Relaxed structures from a DFT study of interstitial H in amorphous In-Ga-Zn oxide (In:Ga:Zn = 2:3:1)

They can include metastable forms and reference structures, such as a clean host or a free molecule. Learned potentials proposed many of the starting structures, and made any amorphous part.

A periodic cell (Ga36HIn24O102Zn12, charge +1), relaxed in r2SCAN:
175
Lattice="12.9451 0 0 0 12.9451 0 0 0 12.9451" pbc="T T T"
Ga 3.487 9.203 0.043
In 0.001 3.45 0.183
O 0.308 1.296 0.313
In 2.854 5.7 0.263
O 10.292 9.18 0.317
O 11.927 5.288 0.372
O 5.702 0.117 0.475
In 7.79 0.227 0.649
O 7.096 3.438 0.575
O 0.749 11.577 0.559
Ga 12.753 6.894 0.657
O 9.343 1.761 0.93
Zn 5.285 3.354 0.946
O 6.485 6.47 0.889
O 1.761 4.035 1.03
O 0.071 9.248 1.432
O 6.894 9.309 1.423
In 1.902 0.661 1.519
O 1.484 6.905 1.517
O 4.21 4.841 1.649
In 8.135 7.62 1.627
O 3.987 2.167 1.692
In 11.19 1.085 1.768
O 8.927 5.355 1.848
O 3.164 9.414 1.908
Ga 8.092 2.763 2
O 11.861 3.034 2.038
Ga 11.005 8.931 2.005
O 8.481 11.757 2.022
O 11.653 7.169 2.157
In 10.952 5.075 2.312
Ga 12.927 11.153 2.255
Ga 2.877 3.54 2.43
In 5.192 0.573 2.508
O 7.136 1.286 2.485
Ga 1.526 8.648 2.53
O 11.171 10.713 2.533
Zn 5.525 5.934 2.653
Ga 7.167 10.62 2.669
O 12.842 0.02 2.786
O 3.175 12.548 2.849
O 9.453 8.496 2.962
Ga 3.766 10.753 3.067
O 5.516 11.378 3.073
O 1.838 2.072 3.223
Zn 0.913 5.915 3.309
O 6.47 4.227 3.446
O 1.157 10.353 3.436
O 9.013 3.371 3.493
Ga 8.223 5.131 3.639
O 7.268 6.765 3.6
O 10.446 0.717 3.741
Zn 0.106 3.011 3.651
In 9.741 11.665 3.744
O 2.327 4.683 3.827
O 12.345 4.845 3.919
O 1.193 7.677 4.071
O 4.576 6.588 4.3
O 8.135 10.455 4.271
O 4.889 1.607 4.452
O 9.797 5.914 4.504
Ga 9.732 7.778 4.613
Ga 12.367 0.122 4.655
In 2.807 0.858 4.78
Ga 5.637 3.321 4.775
O 3.376 10.239 4.849
In 9.222 1.928 5.002
Ga 3.34 5.519 5.105
O 12.598 1.866 5.177
O 11.277 8.69 5.178
Ga 1.585 10.74 5.179
O 11.294 11.69 5.276
O 1.166 12.51 5.336
In 6.218 7.12 5.426
O 7.969 0.332 5.455
Ga 0.091 8.055 5.471
O 5.93 9.133 5.68
O 4.391 4.166 5.843
In 11.277 5.01 5.845
O 8.436 8.1 5.941
Ga 7.599 9.935 5.926
O 6.858 2.791 6.092
Ga 4.739 10.595 6.093
O 4.071 12.513 6.107
In 5.955 0.694 6.177
O 10.055 3.355 6.221
O 12.597 6.6 6.439
O 0.766 9.596 6.406
O 2.426 6.264 6.522
O 6.42 11.437 6.503
O 2.387 1.981 6.615
Ga 0.552 2.319 6.721
O 7.281 5.625 6.709
In 11.332 10.212 6.699
O 0.101 4.076 6.825
O 9.019 10.682 7.08
Ga 8.464 12.531 7.098
O 9.934 0.661 7.332
Ga 8.541 6.83 7.379
Zn 3.712 3.342 7.527
Ga 6.839 3.968 7.525
Ga 0.939 5.577 7.472
O 10.175 6.074 7.546
Zn 3.115 0.416 7.739
O 4.886 1.586 7.838
O 5.267 7.112 7.793
H 5.77 6.302 7.995
O 4.441 10.099 7.962
In 9.986 2.63 8.142
O 12.901 1.397 8.18
Zn 3.438 6.495 8.16
O 11.013 8.77 8.303
O 7.218 0.085 8.415
In 2.328 9.784 8.443
Zn 5.766 11.548 8.445
O 2.157 11.822 8.372
O 5.313 4.423 8.533
O 11.881 11.338 8.495
O 8.038 3.199 8.738
O 2.454 4.69 8.658
Ga 11.387 6.889 8.682
O 7.845 7.901 8.685
Zn 0.48 12.549 8.744
O 0.219 6.445 8.988
Zn 10.599 12.734 8.964
O 11.281 3.96 9.148
In 8.935 9.631 9.063
In 5.816 8.613 9.221
O 3.035 7.978 9.326
O 6.952 10.388 9.463
O 0.615 9.31 9.554
Ga 4.984 1.392 9.674
O 3.148 1.516 9.699
Ga 11.86 9.911 9.758
O 10.506 1.418 9.941
In 12.424 2.346 9.981
O 9.496 11.536 10.017
Ga 5.29 4.422 10.389
In 7.577 12.331 10.4
Ga 7.787 2.729 10.532
Ga 2.188 4.46 10.474
O 10.715 6.425 10.463
In 1.269 7.6 10.543
O 5.34 12.677 10.466
O 5.928 2.673 10.64
O 0.473 0.368 10.677
O 10.267 9.211 10.676
Ga 10.601 4.603 10.752
Ga 2.075 1.268 11.131
O 1.221 2.985 11.081
O 6.362 5.617 11.236
O 8.89 4.029 11.266
O 6.138 8.512 11.287
O 8.135 1.154 11.434
O 3.782 4.454 11.401
O 12.189 10.838 11.483
O 1.503 5.815 11.55
O 11.406 3.158 11.742
Zn 10.059 1.632 11.915
Ga 10.445 7.767 11.855
O 1.945 9.154 12.02
O 12.452 7.949 12.079
In 9.996 10.912 12.146
Ga 5.709 7.036 12.249
Ga 4.542 12.398 12.195
O 7.893 11.384 12.277
Ga 12.711 12.624 12.271
O 2.935 0.361 12.475
O 4.599 10.581 12.516
O 8.952 7.018 12.639
Ga 0.328 9.764 12.592
Zn 6.532 9.971 12.557
In 7.959 5.189 12.757
O 3.989 7.426 12.759
O 10.906 12.839 12.789

A periodic cell (Ga36HIn24O102Zn12, charge +1), relaxed in HSE06:
175
Lattice="12.9451 0 0 0 12.9451 0 0 0 12.9451" pbc="T T T"
Ga 3.487 9.195 0.031
In 0.009 3.426 0.179
O 0.429 1.306 0.269
In 2.845 5.698 0.252
O 10.304 9.204 0.295
O 11.965 5.271 0.375
O 5.7 0.072 0.493
O 0.743 11.563 0.546
O 7.084 3.453 0.589
Ga 12.759 6.895 0.644
In 7.779 0.211 0.664
O 9.316 1.737 0.933
Zn 5.265 3.335 0.924
O 6.496 6.466 0.895
O 1.759 4.036 1.026
O 0.07 9.24 1.413
O 6.9 9.319 1.429
In 1.983 0.72 1.505
O 1.486 6.906 1.492
O 4.205 4.829 1.631
In 8.119 7.626 1.623
O 3.962 2.148 1.687
In 11.135 1.069 1.799
O 8.944 5.295 1.841
O 3.177 9.408 1.895
Ga 8.077 2.754 1.996
O 11.851 2.995 2.006
Ga 11.002 8.925 1.982
O 8.466 11.763 2.049
O 11.639 7.164 2.122
Ga 12.934 11.167 2.238
In 10.965 5.071 2.27
Ga 2.872 3.556 2.43
In 5.185 0.557 2.518
O 7.1 1.288 2.461
Ga 1.528 8.652 2.494
O 11.192 10.688 2.549
Zn 5.523 5.91 2.654
Ga 7.149 10.627 2.68
O 12.797 0.026 2.773
O 9.448 8.482 2.934
O 3.175 12.559 2.852
Ga 3.733 10.752 3.078
O 5.491 11.367 3.075
O 1.848 2.083 3.233
Zn 0.912 5.914 3.304
O 1.212 10.386 3.378
O 8.974 3.333 3.507
O 6.46 4.235 3.472
Zn 0.085 2.983 3.63
Ga 8.23 5.108 3.625
O 7.292 6.756 3.58
In 9.75 11.625 3.741
O 10.403 0.693 3.752
O 2.349 4.716 3.815
O 12.33 4.827 3.877
O 1.155 7.695 4.026
O 4.606 6.582 4.317
O 8.124 10.45 4.275
O 4.882 1.602 4.456
O 9.778 5.9 4.508
Ga 12.36 0.11 4.648
Ga 9.687 7.762 4.589
In 2.797 0.853 4.788
Ga 5.628 3.318 4.79
O 3.361 10.246 4.87
In 9.218 1.915 5.014
Ga 3.353 5.528 5.113
O 12.594 1.851 5.17
O 11.207 8.67 5.168
Ga 1.557 10.725 5.153
O 11.273 11.693 5.277
O 1.16 12.499 5.312
In 6.256 7.139 5.393
Ga 0.025 8.052 5.405
O 7.933 0.363 5.487
O 5.917 9.126 5.732
O 4.368 4.153 5.842
In 11.274 5.001 5.82
O 8.396 8.088 5.922
Ga 7.58 9.952 5.932
O 6.83 2.802 6.116
Ga 4.713 10.594 6.128
O 4.052 12.518 6.118
In 5.929 0.697 6.184
O 10.067 3.342 6.217
O 0.616 9.62 6.29
O 12.607 6.573 6.359
O 2.437 6.271 6.525
O 6.394 11.446 6.501
O 2.373 1.972 6.613
Ga 0.541 2.318 6.714
O 7.254 5.649 6.729
In 11.389 10.203 6.676
O 0.099 4.076 6.811
O 8.994 10.691 7.077
Ga 8.456 12.539 7.1
O 9.916 0.675 7.332
Ga 0.928 5.591 7.438
Ga 8.544 6.832 7.364
Zn 3.702 3.351 7.535
Ga 6.833 3.98 7.535
O 10.181 6.09 7.526
Zn 3.117 0.432 7.751
O 4.885 1.567 7.857
O 5.268 7.121 7.911
O 4.47 10.11 8.013
In 9.979 2.636 8.139
H 5.755 6.295 8.055
O 12.909 1.403 8.182
Zn 3.416 6.547 8.173
O 11.025 8.786 8.294
O 7.234 0.068 8.436
O 2.181 11.839 8.446
O 5.316 4.416 8.547
O 11.887 11.344 8.484
Zn 5.812 11.533 8.46
O 8.046 3.216 8.74
O 2.447 4.71 8.655
Ga 11.36 6.9 8.688
O 7.915 7.91 8.692
In 2.458 9.857 8.708
Zn 0.481 12.553 8.756
O 0.196 6.469 8.945
Zn 10.606 12.745 8.948
In 8.981 9.657 9.04
O 11.269 3.952 9.152
In 5.934 8.586 9.263
O 3.008 7.975 9.399
O 7.001 10.379 9.484
O 0.627 9.325 9.561
Ga 4.988 1.388 9.692
O 3.16 1.53 9.732
Ga 11.873 9.928 9.748
O 10.513 1.427 9.932
In 12.421 2.35 9.973
O 9.519 11.547 10.022
Ga 5.29 4.418 10.397
In 7.606 12.339 10.409
Ga 7.793 2.736 10.529
Ga 2.191 4.46 10.463
O 10.712 6.421 10.466
In 1.219 7.584 10.534
O 5.367 12.679 10.477
O 5.939 2.677 10.638
O 0.472 0.375 10.678
O 10.283 9.216 10.66
Ga 10.597 4.596 10.751
Ga 2.066 1.277 11.149
O 1.213 2.994 11.055
O 8.889 4.037 11.274
O 6.357 5.609 11.253
O 6.177 8.492 11.316
O 8.144 1.163 11.426
O 3.778 4.45 11.397
O 1.511 5.818 11.534
O 12.191 10.849 11.476
O 11.412 3.157 11.74
Ga 10.439 7.779 11.849
Zn 10.064 1.629 11.914
O 1.945 9.162 12.006
O 12.45 7.944 12.068
In 10.025 10.927 12.124
Ga 4.556 12.38 12.187
Ga 5.707 7.025 12.263
O 7.926 11.397 12.28
Ga 12.739 12.643 12.286
O 2.962 0.349 12.459
O 4.602 10.558 12.47
Ga 0.331 9.774 12.583
Zn 6.548 9.979 12.564
O 8.977 7.007 12.671
In 7.962 5.187 12.766
O 3.993 7.417 12.767
O 10.941 12.86 12.809

A periodic cell (Ga36HIn24O102Zn12, net moment 1 μB), relaxed in r2SCAN:
175
Lattice="12.9451 0 0 0 12.9451 0 0 0 12.9451" pbc="T T T"
Ga 3.499 9.177 0.048
In 0.007 3.455 0.188
O 0.287 1.294 0.333
In 2.877 5.703 0.262
O 10.294 9.158 0.333
O 11.922 5.286 0.38
O 5.716 0.102 0.51
O 7.104 3.413 0.627
Ga 12.766 6.887 0.649
O 0.769 11.577 0.551
In 7.805 0.223 0.654
Zn 5.278 3.342 0.921
O 6.48 6.458 0.877
O 9.364 1.757 0.967
O 1.768 4.044 1.027
O 0.08 9.244 1.424
O 6.91 9.295 1.433
In 1.919 0.654 1.488
O 1.495 6.903 1.515
O 3.971 2.156 1.662
O 4.224 4.832 1.663
In 8.119 7.587 1.664
In 11.237 1.087 1.751
O 8.914 5.341 1.895
O 3.171 9.398 1.911
Ga 11.007 8.915 2.02
O 8.5 11.749 2.02
Ga 8.102 2.741 2.052
O 11.875 3.047 2.051
O 11.679 7.161 2.167
Ga 12.933 11.146 2.241
In 10.945 5.081 2.329
Ga 2.884 3.544 2.424
In 5.195 0.571 2.503
O 7.151 1.255 2.512
Ga 1.532 8.646 2.532
O 11.177 10.705 2.521
Zn 5.539 5.926 2.686
Ga 7.186 10.609 2.674
O 12.876 0.008 2.782
O 3.184 12.526 2.806
O 9.461 8.461 2.977
Ga 3.792 10.736 3.068
O 5.537 11.374 3.082
O 1.843 2.072 3.206
Zn 0.896 5.92 3.297
O 1.135 10.338 3.437
O 9.018 3.358 3.542
O 6.476 4.213 3.498
O 10.515 0.714 3.734
Zn 0.121 3.027 3.662
Ga 8.216 5.123 3.703
O 7.249 6.753 3.658
In 9.762 11.674 3.74
O 2.306 4.684 3.821
O 12.34 4.848 3.934
O 1.198 7.67 4.074
O 4.565 6.595 4.301
O 8.177 10.448 4.265
O 4.875 1.624 4.411
O 9.803 5.912 4.531
Ga 12.395 0.117 4.649
Ga 9.703 7.773 4.65
In 2.804 0.855 4.729
Ga 5.607 3.323 4.81
O 3.366 10.17 4.82
In 9.34 1.905 5.024
Ga 3.314 5.546 5.093
O 12.652 1.862 5.186
O 11.267 8.68 5.188
Ga 1.605 10.732 5.165
O 11.325 11.678 5.26
O 1.186 12.505 5.331
O 8.052 0.319 5.429
In 6.155 7.123 5.528
Ga 0.088 8.062 5.466
O 5.95 9.191 5.543
O 4.329 4.163 5.834
In 11.299 5.025 5.875
Ga 7.611 9.95 5.918
O 4.072 12.469 5.886
In 5.985 0.609 6.046
O 8.412 8.089 5.982
Ga 4.749 10.578 6.062
O 6.738 2.696 6.161
O 10.073 3.374 6.246
O 12.632 6.603 6.438
O 0.769 9.6 6.398
O 6.456 11.456 6.51
O 2.458 1.962 6.645
O 2.474 6.261 6.571
Ga 0.598 2.327 6.735
O 7.311 5.529 6.7
In 11.332 10.212 6.7
O 0.159 4.09 6.821
O 9.069 10.675 7.058
Ga 8.559 12.541 7.085
O 10.056 0.682 7.258
Ga 8.502 6.777 7.406
Zn 3.52 3.467 7.521
Ga 6.811 3.932 7.545
Ga 0.964 5.61 7.511
O 10.178 6.084 7.546
Zn 3.157 0.275 7.631
O 5.292 7.337 7.569
O 4.4 10.189 7.902
O 5.04 0.73 7.999
Zn 3.618 6.555 8.125
O 0.002 1.422 8.194
In 9.97 2.617 8.157
O 11.016 8.776 8.311
O 2.108 11.817 8.332
In 2.314 9.78 8.386
Zn 5.738 11.713 8.422
O 7.527 0.117 8.496
O 5.21 3.973 8.517
O 11.87 11.344 8.495
O 2.386 4.705 8.684
Ga 11.354 6.898 8.711
O 7.903 7.867 8.738
Zn 0.456 12.557 8.742
O 8.043 3.224 8.773
O 0.182 6.458 9.006
Zn 10.568 12.728 8.964
In 5.854 8.602 9.137
In 8.939 9.631 9.059
O 11.273 3.951 9.158
H 4.936 6.252 9.23
O 2.969 7.994 9.267
O 6.931 10.413 9.366
O 0.613 9.345 9.568
Ga 5.006 1.357 9.731
O 3.205 1.669 9.688
Ga 11.849 9.914 9.763
O 10.514 1.408 9.942
In 12.428 2.348 9.988
O 9.546 11.497 10.055
Ga 5.251 4.393 10.352
In 7.602 12.287 10.416
Ga 2.182 4.464 10.498
O 10.693 6.405 10.482
In 1.271 7.608 10.518
Ga 7.785 2.697 10.557
O 5.387 12.668 10.576
O 0.508 0.374 10.677
O 5.938 2.647 10.704
O 10.271 9.181 10.687
Ga 10.589 4.584 10.764
Ga 2.122 1.293 11.085
O 1.214 2.987 11.104
O 6.161 8.496 11.243
O 8.899 3.988 11.306
O 6.367 5.531 11.254
O 3.775 4.426 11.423
O 8.157 1.126 11.476
O 12.194 10.836 11.494
O 1.508 5.833 11.561
O 11.411 3.145 11.752
Zn 10.064 1.626 11.931
Ga 10.437 7.748 11.872
O 1.956 9.133 12.028
O 12.453 7.941 12.078
Ga 5.736 7.012 12.199
In 10.01 10.891 12.164
Ga 4.558 12.374 12.236
O 7.903 11.347 12.292
Ga 12.729 12.621 12.261
O 2.944 0.361 12.443
Ga 0.338 9.75 12.583
Zn 6.543 9.927 12.552
O 4.615 10.557 12.56
O 8.961 6.983 12.675
O 4.02 7.411 12.74
In 7.959 5.155 12.789
O 10.921 12.833 12.787

A periodic cell (Ga36HIn24O102Zn12, net moment 1 μB), relaxed in HSE06:
175
Lattice="12.9451 0 0 0 12.9451 0 0 0 12.9451" pbc="T T T"
Ga 3.489 9.165 0.06
In 0.008 3.424 0.186
O 0.333 1.283 0.336
In 2.861 5.69 0.267
O 10.306 9.164 0.314
O 11.956 5.264 0.375
O 5.708 0.049 0.548
O 7.099 3.439 0.631
Ga 12.771 6.876 0.643
O 0.762 11.552 0.55
In 7.794 0.191 0.678
Zn 5.278 3.311 0.949
O 6.492 6.458 0.86
O 9.357 1.711 0.963
O 1.766 4.026 1.022
O 0.082 9.227 1.425
In 1.957 0.686 1.501
O 1.493 6.892 1.505
O 6.904 9.301 1.451
In 8.125 7.609 1.617
O 3.962 2.137 1.691
O 4.216 4.814 1.651
In 11.224 1.058 1.763
O 8.939 5.306 1.858
O 3.18 9.38 1.923
Ga 8.117 2.717 2.011
O 11.862 3.013 2.031
Ga 11.015 8.902 1.998
O 11.667 7.143 2.141
O 8.474 11.746 2.067
Ga 0.002 11.144 2.244
In 10.959 5.059 2.278
Ga 2.873 3.545 2.431
In 5.189 0.55 2.532
O 7.119 1.27 2.483
Ga 1.533 8.634 2.521
O 11.197 10.678 2.533
Zn 5.531 5.908 2.651
Ga 7.161 10.607 2.7
O 12.86 -0.001 2.79
O 3.178 12.53 2.831
O 9.459 8.455 2.941
Ga 3.753 10.729 3.098
O 5.508 11.352 3.115
O 1.843 2.078 3.231
Zn 0.879 5.909 3.298
O 1.19 10.354 3.409
O 8.989 3.328 3.521
O 6.46 4.253 3.551
Ga 8.226 5.101 3.638
O 7.277 6.756 3.566
O 10.486 0.679 3.728
Zn 0.091 2.996 3.656
In 9.771 11.621 3.738
O 2.326 4.717 3.807
O 12.309 4.828 3.907
O 1.16 7.672 4.052
O 4.589 6.605 4.303
O 8.154 10.431 4.287
O 4.872 1.621 4.437
O 9.753 5.896 4.539
Ga 9.684 7.759 4.607
Ga 12.387 0.095 4.655
In 2.791 0.845 4.748
Ga 5.583 3.331 4.834
O 3.359 10.169 4.868
In 9.344 1.892 4.999
Ga 3.319 5.569 5.09
O 12.636 1.84 5.192
O 11.211 8.666 5.174
Ga 1.578 10.709 5.171
O 11.298 11.673 5.266
O 1.176 12.487 5.34
In 6.249 7.16 5.37
Ga 0.028 8.053 5.425
O 8.015 0.369 5.475
O 5.938 9.147 5.713
O 4.302 4.182 5.845
In 11.264 5.008 5.843
O 8.379 8.066 5.932
O 4.048 12.472 5.935
Ga 7.599 9.969 5.952
In 5.963 0.626 6.07
Ga 4.725 10.583 6.117
O 6.679 2.736 6.213
O 10.05 3.362 6.231
O 0.639 9.606 6.326
O 12.586 6.579 6.383
O 2.424 6.275 6.539
O 6.421 11.464 6.504
O 2.447 1.971 6.658
Ga 0.584 2.316 6.736
In 11.372 10.201 6.69
O 0.133 4.075 6.81
O 7.18 5.647 6.827
O 9.046 10.684 7.068
Ga 8.565 12.559 7.091
O 10.06 0.684 7.27
Ga 8.517 6.833 7.398
Zn 3.514 3.503 7.535
Ga 0.906 5.613 7.463
O 10.156 6.091 7.549
Ga 6.787 3.948 7.588
Zn 3.155 0.306 7.651
H 5.897 6.419 7.906
O 5.254 7.145 7.897
O 5.045 0.746 8.027
O 4.458 10.137 7.991
In 9.964 2.618 8.144
O 0.017 1.416 8.207
Zn 3.431 6.557 8.173
O 11.014 8.782 8.305
Zn 5.804 11.746 8.432
O 2.162 11.831 8.431
O 7.531 0.102 8.513
O 11.888 11.339 8.496
O 5.197 4.188 8.555
In 2.42 9.831 8.617
O 2.389 4.759 8.692
Ga 11.337 6.906 8.71
O 7.867 7.945 8.688
O 8.042 3.226 8.766
Zn 0.472 12.549 8.759
O 0.173 6.48 8.966
Zn 10.588 12.73 8.963
In 8.955 9.666 9.06
O 11.26 3.936 9.155
In 5.856 8.693 9.217
O 3.013 7.983 9.388
O 6.968 10.452 9.42
O 0.625 9.325 9.57
O 3.217 1.697 9.726
Ga 4.996 1.317 9.772
Ga 11.863 9.915 9.757
O 10.505 1.415 9.936
In 12.414 2.341 9.985
O 9.566 11.507 10.07
Ga 5.257 4.351 10.41
In 7.634 12.303 10.444
Ga 7.809 2.691 10.547
Ga 2.171 4.459 10.5
O 10.699 6.399 10.478
In 1.233 7.589 10.538
O 5.402 12.657 10.613
O 0.509 0.376 10.69
O 5.957 2.634 10.668
O 10.28 9.181 10.672
Ga 10.587 4.576 10.757
Ga 2.112 1.296 11.103
O 1.199 2.987 11.086
O 6.338 5.569 11.219
O 8.886 4.011 11.292
O 6.163 8.506 11.281
O 3.761 4.435 11.426
O 8.159 1.137 11.483
O 12.205 10.827 11.487
O 1.504 5.826 11.561
O 11.408 3.141 11.75
Zn 10.076 1.599 11.934
Ga 10.439 7.753 11.859
O 1.953 9.133 12.028
O 12.452 7.93 12.077
Ga 5.716 7.016 12.208
In 10.035 10.894 12.153
O 7.934 11.355 12.311
Ga 4.55 12.358 12.259
Ga 12.75 12.618 12.276
O 2.951 0.363 12.451
O 4.598 10.54 12.546
Ga 0.341 9.753 12.591
Zn 6.541 9.954 12.579
O 8.967 6.984 12.666
In 7.949 5.167 12.767
O 4.008 7.398 12.762
O 10.947 12.825 12.8

A periodic cell (Ga36HIn24O102Zn12, charge -1), relaxed in r2SCAN:
175
Lattice="12.9451 0 0 0 12.9451 0 0 0 12.9451" pbc="T T T"
Ga 3.508 9.197 0.053
In 0.012 3.457 0.203
O 0.292 1.298 0.341
In 2.866 5.749 0.33
O 10.286 9.159 0.335
Zn 5.012 3.361 0.396
O 11.943 5.303 0.396
O 5.726 0.149 0.454
O 0.751 11.573 0.549
In 7.812 0.263 0.647
O 6.943 3.431 0.612
Ga 12.749 6.921 0.683
O 6.477 6.485 0.898
O 9.304 1.828 0.962
O 1.717 4.113 1.106
O 0.065 9.242 1.426
O 6.936 9.313 1.417
In 1.958 0.708 1.461
O 3.883 2.141 1.519
O 1.488 6.939 1.539
O 4.231 4.805 1.644
In 8.12 7.587 1.673
In 11.173 1.119 1.76
O 8.903 5.345 1.899
O 3.16 9.429 1.91
Ga 10.993 8.93 2.028
O 8.515 11.776 1.999
Ga 7.936 2.811 2.063
O 11.868 3.053 2.057
O 11.656 7.173 2.187
Ga 12.917 11.177 2.239
In 10.942 5.079 2.333
In 5.168 0.634 2.431
Ga 2.914 3.554 2.419
O 7.138 1.244 2.535
Ga 1.522 8.673 2.549
O 11.164 10.718 2.524
Zn 5.552 5.87 2.679
Ga 7.193 10.639 2.65
O 12.844 0.033 2.778
O 3.181 12.546 2.791
O 9.454 8.466 2.993
O 5.543 11.414 3.025
Ga 3.809 10.767 3.053
O 1.864 2.091 3.213
Zn 0.93 5.916 3.317
O 1.099 10.348 3.441
O 9.001 3.367 3.513
O 6.515 4.185 3.472
O 10.498 0.741 3.748
Zn 0.137 3.033 3.657
Ga 8.231 5.138 3.727
O 7.251 6.747 3.681
In 9.755 11.708 3.745
O 2.337 4.684 3.844
O 12.355 4.857 3.931
O 1.209 7.68 4.092
O 8.182 10.47 4.243
O 4.578 6.556 4.31
O 4.871 1.631 4.366
O 9.827 5.914 4.536
Ga 12.391 0.132 4.644
In 2.807 0.859 4.724
Ga 9.706 7.773 4.663
Ga 5.634 3.305 4.784
O 3.361 10.19 4.795
In 9.284 1.942 5.008
Ga 3.348 5.51 5.139
O 12.666 1.87 5.184
O 11.277 8.665 5.212
Ga 1.602 10.741 5.159
O 11.329 11.685 5.257
O 1.185 12.511 5.32
O 8.078 0.296 5.418
O 5.951 9.232 5.437
Ga 0.1 8.052 5.493
In 6.135 7.155 5.552
O 4.368 4.114 5.829
In 11.33 5.027 5.885
Ga 7.609 9.958 5.89
O 4.092 12.475 5.862
In 6 0.596 6.011
O 8.407 8.095 5.989
Ga 4.757 10.584 6.036
O 6.806 2.669 6.104
O 10.089 3.368 6.242
O 0.781 9.607 6.402
O 12.698 6.587 6.471
O 6.473 11.454 6.506
O 2.46 1.948 6.628
Ga 0.609 2.324 6.738
O 7.349 5.489 6.683
O 2.564 6.137 6.692
In 11.338 10.221 6.701
O 0.157 4.082 6.814
O 9.082 10.667 7.046
Ga 8.579 12.534 7.082
O 10.075 0.666 7.28
Ga 8.505 6.758 7.404
Zn 3.518 3.461 7.529
Ga 6.824 3.894 7.519
O 10.206 6.102 7.527
Zn 3.174 0.287 7.638
Ga 1.006 5.544 7.588
O 5.387 7.316 7.565
O 4.406 10.214 7.868
O 5.059 0.748 7.969
O 0.007 1.43 8.203
In 9.99 2.604 8.157
Zn 3.753 6.556 8.206
O 11.043 8.778 8.315
O 2.104 11.828 8.309
In 2.323 9.793 8.372
Zn 5.741 11.72 8.415
O 7.536 0.114 8.481
O 5.236 3.853 8.485
O 11.877 11.339 8.501
Ga 11.381 6.901 8.707
Zn 0.456 12.563 8.743
O 8.062 3.215 8.764
O 2.257 4.454 8.75
O 7.956 7.844 8.761
O 0.204 6.452 9.038
Zn 10.585 12.732 8.989
In 5.894 8.585 9.106
In 8.955 9.631 9.053
O 11.275 3.958 9.156
O 3.003 8.038 9.249
O 6.946 10.409 9.352
O 0.631 9.348 9.588
Ga 5.027 1.422 9.691
O 3.203 1.619 9.67
H 4.33 5.898 9.741
Ga 11.864 9.908 9.772
O 10.549 1.415 9.959
In 12.456 2.375 9.995
O 9.549 11.498 10.057
Ga 5.166 4.526 10.298
In 7.609 12.305 10.405
O 10.696 6.41 10.473
In 1.327 7.604 10.512
O 5.401 12.698 10.53
Ga 7.748 2.738 10.553
Ga 2.284 4.364 10.581
O 0.496 0.359 10.678
O 5.912 2.71 10.708
O 10.276 9.181 10.691
Ga 10.58 4.594 10.758
Ga 2.125 1.247 11.071
O 1.23 2.941 11.177
O 6.171 8.492 11.225
O 8.899 3.989 11.318
O 6.365 5.517 11.302
O 8.149 1.154 11.45
O 1.657 5.824 11.534
O 12.18 10.842 11.503
O 3.844 4.16 11.645
O 11.421 3.175 11.754
Zn 10.042 1.678 11.93
Ga 10.432 7.742 11.872
O 1.96 9.133 12.042
O 12.463 7.933 12.08
Ga 5.749 7.021 12.204
In 10.004 10.898 12.169
Ga 4.583 12.376 12.189
O 7.901 11.367 12.283
Ga 12.713 12.637 12.278
O 2.944 0.3 12.411
Zn 6.562 9.925 12.53
O 4.636 10.564 12.545
Ga 0.336 9.754 12.585
O 8.967 6.963 12.682
In 7.926 5.133 12.812
O 4.035 7.431 12.761
O 10.902 12.859 12.801
